Relaxed structures from a DFT study of interstitial Na at the coherent twin boundary on (111) in GaAs (F-43m); a rotation twin

They can include metastable forms, forms that only their symmetry keeps from distorting, and reference structures, such as a clean host or a free molecule. Many lattices were held, and may come from another functional. Learned potentials proposed many of the starting structures, and made any amorphous part.

A periodic cell with the fault and a point defect at one site (120 As, 120 Ga and 1 Na atoms, charge +1), relaxed in r2SCAN:
241
Lattice="12.0318 -6.9465 0 0 13.8931 0 0 0 32.7749" pbc="T T T"
As 2.008 3.472 2.315
As 6.019 -3.475 2.432
As 10.005 -3.468 2.422
As 4.02 -0.027 2.422
As 8.027 -0.004 2.432
As 12.016 0.016 2.423
As 6.043 3.478 2.423
As 10.03 3.471 2.432
As 8.022 6.943 2.432
As 12.029 6.921 2.423
As 4.032 6.962 2.423
As 2.009 10.421 2.432
Ga 11.976 -4.666 3.208
Ga 4.073 2.279 3.208
Ga 2.008 5.855 3.208
Ga 6.031 -1.166 3.255
Ga 10.028 -1.159 3.257
Ga 8.036 2.306 3.254
Ga 6.021 5.788 3.257
Ga 10.018 5.78 3.254
Ga 0.004 9.274 3.254
Ga 4.014 9.274 3.254
Ga 8.013 9.253 3.255
Ga 2.008 12.732 3.258
Na 2.01 3.471 4.897
As 6.028 -1.179 5.712
As 10.008 -1.149 5.714
As 8.045 2.313 5.711
As 12.024 2.329 5.711
As 6.04 5.797 5.714
As 10.022 5.767 5.711
As 4.026 9.276 5.712
As 8.005 9.26 5.712
As 2.008 12.708 5.714
As 11.936 -4.692 5.753
As 4.114 2.254 5.753
As 2.008 5.902 5.753
Ga 4.023 -2.315 6.559
Ga 8.024 -2.329 6.559
Ga 11.979 -2.287 6.593
Ga 2.009 1.09 6.593
Ga 6.113 1.1 6.588
Ga 10.038 1.16 6.558
Ga 8.026 4.617 6.558
Ga 12.026 4.631 6.558
Ga 4.07 4.66 6.593
Ga 9.937 8.047 6.587
Ga 6.012 8.107 6.559
Ga 2.009 8.21 6.587
As 4.014 -2.317 9.021
As 8.024 -2.323 9.021
As 12.028 -2.316 9.04
As 2.007 1.148 9.04
As 6.03 1.146 9.038
As 10.032 1.154 9.021
As 4.018 4.631 9.04
As 8.022 4.624 9.021
As 2.007 8.115 9.038
As 6.014 8.101 9.021
As 10.016 8.093 9.038
As -0.001 11.576 9.021
Ga 12.026 -4.639 9.845
Ga 4.019 2.308 9.845
Ga 2.007 5.792 9.845
Ga 6.02 -1.171 9.854
Ga 10.019 -1.157 9.854
Ga 8.031 2.312 9.853
Ga 12.027 2.318 9.854
Ga 6.026 5.79 9.854
Ga 10.025 5.776 9.854
Ga 4.018 9.265 9.854
Ga 8.014 9.259 9.854
Ga 2.006 12.721 9.854
As 12.029 -4.634 12.292
As 6.017 -1.162 12.299
As 10.024 -1.159 12.299
As 4.013 2.312 12.292
As 8.024 2.314 12.299
As 12.03 2.315 12.299
As 2.005 5.789 12.292
As 6.018 5.788 12.299
As 10.025 5.785 12.299
As 4.012 9.262 12.299
As 8.019 9.26 12.299
As 2.005 12.73 12.299
Ga 10.025 -3.475 13.113
Ga 4.011 -0.003 13.113
Ga 8.02 -0.001 13.117
Ga 2.005 3.471 13.106
Ga 6.017 3.471 13.113
Ga 10.026 3.471 13.12
Ga -0.001 6.946 13.113
Ga 4.011 6.946 13.113
Ga 8.022 6.945 13.117
Ga 2.005 10.416 13.117
Ga 6.015 10.418 13.119
Ga -0.001 13.89 13.113
As 12.029 -6.946 15.563
As 6.014 -3.473 15.567
As 10.025 -3.473 15.563
As 4.009 0 15.563
As 8.019 0 15.565
As 12.03 0 15.562
As 2.003 3.474 15.558
As 6.014 3.473 15.562
As 10.024 3.474 15.568
As 4.008 6.947 15.563
As 8.019 6.947 15.566
As 2.003 10.42 15.566
Ga 10.025 -5.788 16.381
Ga 4.008 -2.315 16.381
Ga 8.019 -2.315 16.381
Ga 12.03 -2.315 16.378
Ga 2.003 1.159 16.378
Ga 6.013 1.158 16.381
Ga 10.025 1.157 16.381
Ga 4.008 4.631 16.378
Ga 8.018 4.631 16.381
Ga 12.03 4.632 16.381
Ga 2.003 8.104 16.381
Ga 6.013 8.104 16.381
As 10.024 -5.786 18.832
As 4.007 -2.312 18.832
As 8.019 -2.313 18.832
As 12.029 -2.313 18.83
As 2.002 1.161 18.83
As 6.013 1.161 18.832
As 10.023 1.16 18.832
As 4.007 4.634 18.83
As 8.018 4.634 18.832
As 12.029 4.634 18.832
As 2.002 8.107 18.832
As 6.013 8.107 18.832
Ga 8.018 -4.628 19.646
Ga 12.029 -4.628 19.646
Ga 2.002 -1.154 19.647
Ga 6.013 -1.155 19.646
Ga 10.024 -1.155 19.646
Ga 4.007 2.319 19.646
Ga 8.018 2.318 19.646
Ga 12.028 2.318 19.646
Ga 2.002 5.791 19.646
Ga 6.012 5.791 19.646
Ga 10.023 5.792 19.646
Ga 4.007 9.265 19.646
As 8.018 -4.626 22.098
As 12.029 -4.626 22.098
As 2.002 -1.153 22.099
As 6.013 -1.154 22.098
As 10.023 -1.153 22.098
As 4.007 2.32 22.098
As 8.018 2.32 22.098
As 12.028 2.32 22.098
As 2.002 5.793 22.098
As 6.013 5.793 22.098
As 10.024 5.793 22.098
As 4.008 9.266 22.098
Ga 12.028 -6.942 22.917
Ga 6.013 -3.469 22.918
Ga 10.023 -3.469 22.917
Ga 4.007 0.004 22.917
Ga 8.017 0.005 22.916
Ga 12.029 0.004 22.917
Ga 2.002 3.478 22.918
Ga 6.012 3.478 22.917
Ga 10.023 3.478 22.918
Ga 4.007 6.951 22.917
Ga 8.018 6.951 22.916
Ga 2.002 10.423 22.917
As 6.015 -3.469 25.387
As 10.025 -3.469 25.386
As -0.001 0.004 25.386
As 4.009 0.004 25.386
As 8.018 0.005 25.385
As 12.03 0.004 25.386
As 2.004 3.478 25.387
As 6.015 3.478 25.386
As 10.025 3.478 25.387
As 4.01 6.951 25.386
As 8.022 6.952 25.385
As 2.004 10.422 25.385
Ga 8.021 -4.626 26.2
Ga 12.031 -4.627 26.199
Ga 2.004 -1.156 26.197
Ga 6.014 -1.153 26.201
Ga 10.023 -1.152 26.196
Ga 4.011 2.32 26.199
Ga 8.02 2.321 26.2
Ga 2.004 5.794 26.199
Ga 6.017 5.795 26.196
Ga 10.026 5.793 26.2
Ga -0.001 9.266 26.201
Ga 4.01 9.266 26.2
As 8.022 -4.627 28.657
As 6.015 -1.155 28.657
As 10.021 -1.152 28.651
As -0.001 2.318 28.655
As 4.012 2.318 28.655
As 8.02 2.319 28.657
As 2.005 5.793 28.655
As 6.022 5.795 28.651
As 10.028 5.792 28.656
As 0 9.264 28.657
As 4.011 9.264 28.656
As 2.005 12.732 28.651
Ga 10.026 -5.786 29.468
Ga 4.011 -2.315 29.467
Ga 8.019 -2.312 29.467
Ga 12.026 -2.309 29.454
Ga 2.006 1.153 29.454
Ga 6.017 1.16 29.468
Ga 10.025 1.162 29.467
Ga 4.018 4.638 29.454
Ga 8.024 4.634 29.467
Ga 2.006 8.108 29.468
Ga 6.018 8.109 29.467
Ga 0 11.578 29.467
As 8.019 -2.313 31.927
As 12.017 -2.305 31.913
As 2.007 1.14 31.913
As 6.021 1.157 31.929
As 10.025 1.16 31.927
As 4.029 4.642 31.913
As 8.027 4.633 31.927
As 2.007 8.109 31.929
As 6.022 8.107 31.927
As 10.025 8.103 31.929
As 0.001 11.574 31.927
As 4.013 11.574 31.927
Ga 2.008 3.474 32.632
Ga 6.018 -3.473 32.745
Ga 10.02 -3.475 32.735
Ga 4.019 -0.005 32.735
Ga 8.025 -0.001 32.746
Ga 6.026 3.472 32.736
Ga 10.029 3.473 32.745
Ga 8.021 6.946 32.746
Ga 12.028 6.941 32.736
Ga 0.001 6.955 32.735
Ga 4.015 6.956 32.736
Ga 2.007 10.423 32.746

A periodic cell with the fault and a point defect at one site (120 As, 120 Ga and 1 Na atoms, charge +1), relaxed in r2SCAN:
241
Lattice="12.0318 -6.9465 0 0 13.8931 0 0 0 32.7749" pbc="T T T"
As 12.03 -6.944 2.427
As 6.003 -3.463 2.416
As 10.028 -3.47 2.426
As 4.008 0.001 2.426
As 8.02 0.003 2.426
As 12.03 -0.011 2.416
As 2.001 3.477 2.426
As 6.026 3.483 2.416
As 10.023 3.478 2.425
As 4.009 6.95 2.425
As 8.021 6.947 2.426
As 2.005 10.425 2.425
Ga 8.01 -4.622 3.204
Ga 2.001 -1.153 3.241
Ga 6.016 -1.151 3.241
Ga 10.022 -1.155 3.241
Ga -0.001 2.315 3.241
Ga 4.02 2.325 3.204
Ga 8.022 2.316 3.241
Ga 2.007 5.791 3.241
Ga 6.014 5.795 3.241
Ga 10.029 5.794 3.241
Ga -0.001 9.253 3.203
Ga 4.007 9.263 3.241
As 7.941 -4.582 5.663
As 2.005 -1.155 5.71
As 10.023 -1.168 5.7
As 6.006 -1.146 5.7
As 0 2.317 5.71
As 8.033 2.322 5.7
As 4.09 2.364 5.663
As 2.008 5.779 5.7
As 6.025 5.8 5.7
As 10.027 5.791 5.71
As 0 9.172 5.663
As 3.998 9.268 5.7
Ga 9.897 -5.711 6.481
Ga 4.013 -2.314 6.537
Ga 8.009 -2.288 6.537
Ga 10.011 1.136 6.537
Ga 2.135 1.234 6.481
Ga 6.044 1.159 6.537
Ga 0 4.635 6.537
Ga 8.02 4.632 6.537
Ga 4.023 4.659 6.537
Ga 2.021 8.083 6.537
Ga 5.988 8.105 6.537
Ga 0.001 11.43 6.481
Na -0.001 0.002 7.678
As 9.965 -5.752 9.022
As 4.022 -2.321 9.004
As 8.016 -2.304 9.004
As 10.02 1.149 9.003
As 2.067 1.194 9.022
As 6.028 1.158 9.004
As 0 4.645 9.004
As 4.016 4.643 9.003
As 8.011 4.626 9.004
As 2.012 8.095 9.003
As 6.004 8.104 9.004
As 0.001 11.508 9.022
Ga 2.032 -1.173 9.847
Ga 6.015 -1.152 9.839
Ga 10.023 -1.16 9.839
Ga 0 2.347 9.847
Ga 8.026 2.315 9.839
Ga 2.009 5.786 9.839
Ga 6.017 5.794 9.839
Ga 10 5.774 9.847
Ga 4.006 9.261 9.839
Ga 7.962 -4.596 9.861
Ga 4.07 2.35 9.861
Ga 0 9.195 9.861
As 8.017 -4.628 12.3
As 2.007 -1.158 12.289
As 6.019 -1.158 12.286
As 10.027 -1.158 12.286
As 0.002 2.315 12.289
As 4.019 2.319 12.3
As 8.023 2.314 12.286
As 2.008 5.789 12.286
As 6.017 5.789 12.286
As 10.028 5.788 12.289
As 0.002 9.254 12.299
As 4.012 9.26 12.286
Ga 6.011 -3.47 13.115
Ga 10.027 -3.47 13.109
Ga 0.002 -0.001 13.107
Ga 4.017 -0.002 13.109
Ga 8.023 -0.001 13.11
Ga 2.008 3.477 13.108
Ga 6.024 3.476 13.115
Ga 10.025 3.469 13.108
Ga 0.002 6.938 13.115
Ga 4.012 6.946 13.109
Ga 8.018 6.945 13.108
Ga 2.01 10.416 13.109
As 6.016 -3.474 15.562
As 10.029 -3.475 15.558
As 0.002 -0.002 15.556
As 4.013 -0.002 15.558
As 8.023 -0.002 15.558
As 2.007 3.471 15.558
As 6.02 3.472 15.562
As 10.029 3.471 15.557
As 0.002 6.942 15.562
As 4.013 6.944 15.558
As 8.024 6.945 15.558
As 2.008 10.418 15.558
Ga 10.029 -5.791 16.376
Ga 4.012 -2.317 16.379
Ga 8.023 -2.317 16.377
Ga 2.007 1.156 16.376
Ga 6.018 1.155 16.377
Ga 10.028 1.155 16.378
Ga 0.002 4.627 16.379
Ga 4.013 4.629 16.378
Ga 8.024 4.629 16.379
Ga 2.007 8.102 16.377
Ga 6.017 8.102 16.377
Ga 0.002 11.575 16.376
As 8.023 -2.318 18.828
As 2.007 1.155 18.827
As 6.017 1.155 18.828
As 10.028 1.155 18.828
As 0.002 4.628 18.829
As 4.012 4.628 18.828
As 8.024 4.629 18.829
As 2.007 8.102 18.828
As 6.018 8.101 18.828
As 10.029 8.101 18.827
As 0.002 11.575 18.827
As 4.012 11.575 18.829
Ga 6.017 -1.161 19.645
Ga 10.028 -1.16 19.645
Ga 0.001 2.312 19.645
Ga 4.012 2.313 19.645
Ga 8.022 2.313 19.645
Ga 2.006 5.786 19.645
Ga 6.017 5.786 19.645
Ga 10.028 5.786 19.645
Ga 0.001 9.259 19.645
Ga 4.012 9.259 19.645
Ga 8.023 9.259 19.645
Ga 2.006 12.733 19.645
As 6.017 -1.16 22.096
As 10.027 -1.16 22.096
As 0.001 2.313 22.096
As 4.011 2.313 22.096
As 8.022 2.313 22.096
As 2.006 5.787 22.096
As 6.016 5.786 22.096
As 10.027 5.787 22.096
As 0.001 9.26 22.096
As 4.011 9.26 22.096
As 8.022 9.26 22.096
As 2.006 12.733 22.096
Ga 10.027 -3.475 22.917
Ga 4.011 -0.002 22.917
Ga 8.021 -0.002 22.917
Ga 2.005 3.471 22.917
Ga 6.016 3.471 22.918
Ga 10.027 3.471 22.917
Ga 0 6.945 22.917
Ga 4.011 6.944 22.917
Ga 8.021 6.944 22.917
Ga 2.005 10.417 22.917
Ga 6.016 10.417 22.918
Ga 0 13.891 22.917
As 6.016 -3.474 25.386
As 10.026 -3.474 25.385
As 0 -0.001 25.384
As 4.01 -0.001 25.385
As 8.021 -0.001 25.385
As 2.005 3.473 25.385
As 6.015 3.472 25.386
As 10.026 3.472 25.385
As -0.001 6.946 25.385
As 4.01 6.946 25.385
As 8.02 6.946 25.385
As 2.005 10.419 25.385
Ga 8.021 -4.631 26.202
Ga 2.004 -1.158 26.2
Ga 6.016 -1.158 26.201
Ga 10.026 -1.158 26.201
Ga 0 2.315 26.2
Ga 4.01 2.315 26.202
Ga 8.021 2.315 26.201
Ga 2.005 5.789 26.201
Ga 6.015 5.788 26.201
Ga 10.027 5.789 26.2
Ga 0 9.262 26.202
Ga 4.011 9.262 26.201
As 8.02 -4.63 28.657
As 12.03 -4.631 28.655
As 2.003 -1.156 28.655
As 6.015 -1.157 28.656
As 10.025 -1.156 28.656
As 4.009 2.316 28.657
As 8.02 2.316 28.656
As 12.03 2.316 28.657
As 2.004 5.79 28.656
As 6.014 5.79 28.656
As 10.026 5.79 28.654
As 4.009 9.263 28.656
Ga 10.026 -5.788 29.468
Ga 4.008 -2.314 29.464
Ga 8.021 -2.314 29.469
Ga 12.031 -2.315 29.464
Ga 2.004 1.159 29.468
Ga 6.015 1.159 29.469
Ga 10.025 1.16 29.469
Ga 4.009 4.632 29.469
Ga 8.021 4.633 29.464
Ga 2.004 8.106 29.469
Ga 6.015 8.105 29.469
Ga -0.001 11.579 29.468
As 10.025 -5.787 31.927
As 4.006 -2.312 31.922
As 8.02 -2.313 31.928
As 12.03 -2.316 31.922
As 2.003 1.16 31.927
As 6.014 1.16 31.928
As 10.025 1.16 31.928
As 4.009 4.633 31.928
As 8.022 4.635 31.922
As 12.03 4.634 31.927
As 2.004 8.107 31.928
As 6.014 8.107 31.928
Ga 12.03 -6.944 32.738
Ga 6.01 -3.468 32.732
Ga 10.026 -3.471 32.738
Ga 4.008 0.002 32.738
Ga 8.02 0.002 32.739
Ga 12.03 -0.002 32.732
Ga 2.002 3.475 32.738
Ga 6.019 3.479 32.732
Ga 10.025 3.477 32.738
Ga 4.009 6.949 32.739
Ga 8.021 6.948 32.738
Ga 2.004 10.424 32.738

A periodic cell with the fault and a point defect at one site (120 As, 120 Ga and 1 Na atoms, charge +1), relaxed in r2SCAN:
241
Lattice="12.0318 -6.9465 0 0 13.8931 0 0 0 32.7749" pbc="T T T"
As 9.929 -3.416 2.388
As 4.025 -0.008 2.417
As 8.013 0.01 2.427
As 12.028 -0.01 2.428
As 2.004 3.493 2.417
As 6.111 3.529 2.388
As 10.038 3.477 2.427
As 4.015 6.937 2.427
As 12.016 6.939 2.416
As 8.029 6.956 2.427
As 2.005 10.309 2.388
As 6.005 10.424 2.427
Ga 11.88 -4.541 3.191
Ga 4.159 2.403 3.193
Ga 2.005 12.561 3.193
Ga 6.025 -1.161 3.264
Ga 10.015 -1.124 3.266
Ga 8.055 2.311 3.266
Ga 12.009 2.291 3.266
Ga 2.006 5.802 3.264
Ga 6.027 5.822 3.266
Ga 10.018 5.785 3.264
Ga 4.034 9.237 3.266
Ga 7.987 9.256 3.266
Na 1.999 1.155 4.081
As 8.017 -4.628 5.715
As 12.012 -4.618 5.725
As 6.017 -1.158 5.715
As 10.022 -1.154 5.715
As 4.029 2.327 5.725
As 8.026 2.319 5.715
As 2.006 5.791 5.715
As 6.021 5.792 5.715
As 10.026 5.789 5.715
As 0 9.257 5.716
As 4.011 9.257 5.715
As 2.006 12.712 5.725
Ga 8.021 -2.314 6.547
Ga 12.029 -2.298 6.55
Ga 6.031 1.154 6.55
Ga 10.027 1.159 6.549
Ga 4.015 4.647 6.55
Ga 8.023 4.632 6.547
Ga 2.006 8.105 6.547
Ga 6.017 8.105 6.549
Ga 10.012 8.1 6.55
Ga 4.024 11.567 6.55
Ga 12.02 4.621 6.55
Ga 2.006 1.159 6.73
As 4.016 -2.32 9.013
As 8.022 -2.316 9.01
As 6.022 1.155 9.013
As 10.027 1.158 9.012
As 0 4.637 9.013
As 4.011 4.637 9.013
As 8.021 4.631 9.01
As 12.027 4.627 9.013
As 2.006 8.104 9.011
As 6.017 8.104 9.012
As 10.021 8.102 9.013
As 2.006 1.157 9.13
Ga 8.018 -4.629 9.838
Ga 6.019 -1.16 9.84
Ga 10.024 -1.156 9.838
Ga 8.025 2.317 9.837
Ga 2.005 5.792 9.84
Ga 6.019 5.791 9.837
Ga 10.023 5.787 9.84
Ga 0 9.257 9.838
Ga 4.011 9.257 9.838
Ga 12 -4.613 9.859
Ga 4.043 2.333 9.858
Ga 2.005 12.697 9.859
As 8.022 -4.631 12.286
As 12.026 -4.628 12.301
As 6.019 -1.159 12.287
As 10.027 -1.158 12.286
As 4.018 2.318 12.301
As 8.023 2.315 12.285
As 2.007 5.79 12.287
As 6.018 5.788 12.285
As 10.027 5.787 12.287
As 0.002 9.26 12.286
As 4.012 9.261 12.286
As 2.007 12.727 12.301
Ga 10.02 -3.47 13.113
Ga 4.015 -0.003 13.107
Ga 8.023 0 13.104
Ga 2.006 3.476 13.107
Ga 6.023 3.476 13.113
Ga 10.028 3.471 13.104
Ga 0 6.946 13.106
Ga 4.013 6.946 13.105
Ga 8.021 6.946 13.104
Ga 12.029 6.944 13.108
Ga 2.006 10.411 13.113
Ga 6.016 10.418 13.106
As 6.017 -3.474 15.557
As 10.025 -3.472 15.562
As 0.001 -0.001 15.558
As 4.012 -0.001 15.558
As 8.022 0 15.555
As 2.006 3.473 15.558
As 6.019 3.474 15.561
As 10.028 3.473 15.555
As 0.001 6.946 15.556
As 4.012 6.946 15.555
As 8.022 6.946 15.555
As 2.006 10.417 15.562
Ga 10.026 -5.789 16.374
Ga 4.012 -2.317 16.374
Ga 8.02 -2.314 16.375
Ga 2.006 1.157 16.373
Ga 6.018 1.157 16.374
Ga 10.027 1.157 16.373
Ga 0 4.631 16.374
Ga 4.012 4.631 16.374
Ga 8.024 4.632 16.375
Ga 2.006 8.101 16.375
Ga 6.017 8.104 16.373
Ga 0 11.576 16.374
As 10.026 -5.788 18.826
As 4.011 -2.316 18.826
As 8.02 -2.314 18.827
As 2.005 1.158 18.826
As 6.016 1.158 18.826
As 10.027 1.158 18.825
As 0 4.632 18.826
As 4.011 4.631 18.826
As 8.022 4.632 18.826
As 2.005 8.103 18.827
As 6.016 8.104 18.825
As 0 11.578 18.826
Ga 8.02 -4.63 19.64
Ga 2.005 -1.158 19.64
Ga 6.015 -1.157 19.642
Ga 10.026 -1.157 19.64
Ga -0.001 2.316 19.639
Ga 4.01 2.315 19.639
Ga 8.021 2.316 19.64
Ga 2.005 5.788 19.641
Ga 6.016 5.789 19.64
Ga 10.027 5.789 19.641
Ga 0 9.262 19.64
Ga 4.01 9.262 19.64
As 8.021 -4.63 22.093
As 12.03 -4.63 22.092
As 2.004 -1.158 22.092
As 6.015 -1.157 22.094
As 10.025 -1.156 22.093
As 4.01 2.316 22.092
As 8.021 2.317 22.092
As 2.005 5.789 22.094
As 6.016 5.79 22.093
As 10.026 5.79 22.094
As -0.001 9.263 22.093
As 4.01 9.262 22.093
Ga 6.015 -3.473 22.911
Ga 10.025 -3.472 22.912
Ga 0 0.001 22.91
Ga 4.009 0.001 22.911
Ga 8.02 0.001 22.912
Ga 12.03 0.001 22.911
Ga 2.004 3.473 22.91
Ga 6.015 3.474 22.911
Ga 10.026 3.474 22.912
Ga 4.01 6.947 22.912
Ga 8.02 6.948 22.912
Ga 2.004 10.42 22.913
As 6.016 -3.472 25.381
As 10.026 -3.471 25.382
As 0.001 0.002 25.379
As 4.009 0.002 25.38
As 8.021 0.002 25.381
As 2.005 3.474 25.38
As 6.016 3.475 25.381
As 10.027 3.475 25.381
As 0 6.948 25.38
As 4.011 6.948 25.381
As 8.021 6.949 25.381
As 2.005 10.421 25.382
Ga 8.021 -4.629 26.195
Ga 2.005 -1.156 26.194
Ga 6.015 -1.155 26.191
Ga 10.027 -1.155 26.195
Ga 0 2.317 26.194
Ga 4.011 2.318 26.194
Ga 8.022 2.318 26.195
Ga 2.005 5.789 26.191
Ga 6.017 5.791 26.195
Ga 10.028 5.792 26.191
Ga 0 9.263 26.195
Ga 4.012 9.264 26.195
As 6.013 -1.154 28.646
As 2.006 5.788 28.646
As 10.03 5.792 28.647
As 8.02 -4.628 28.652
As 2.005 -1.155 28.651
As 10.026 -1.155 28.652
As 0 2.318 28.651
As 4.011 2.318 28.651
As 8.023 2.318 28.652
As 6.018 5.791 28.652
As 0.001 9.263 28.652
As 4.011 9.263 28.652
Ga 10.026 -5.786 29.459
Ga 4.011 -2.313 29.459
Ga 8.017 -2.31 29.456
Ga 2.006 1.16 29.46
Ga 6.017 1.16 29.459
Ga 10.027 1.16 29.464
Ga 0 4.634 29.459
Ga 4.012 4.634 29.459
Ga 8.027 4.636 29.456
Ga 2.006 8.101 29.456
Ga 6.017 8.107 29.464
Ga 0.001 11.579 29.459
As 10.024 -5.788 31.92
As 4.013 -2.314 31.921
As 8.009 -2.306 31.914
As 2.006 1.161 31.922
As 6.019 1.158 31.921
As 10.027 1.16 31.926
As 0 4.636 31.921
As 4.011 4.636 31.921
As 8.034 4.64 31.914
As 12.03 4.632 31.921
As 2.006 8.092 31.915
As 6.017 8.107 31.925
Ga 6.015 -3.474 32.741
Ga 10.016 -3.465 32.7
Ga 0 0.002 32.727
Ga 4.012 0.002 32.727
Ga 8.024 0.005 32.741
Ga 12.03 0.002 32.741
Ga 2.006 3.477 32.728
Ga 6.027 3.482 32.7
Ga 10.029 3.473 32.741
Ga 4.015 6.949 32.741
Ga 8.02 6.951 32.741
Ga 2.006 10.41 32.701
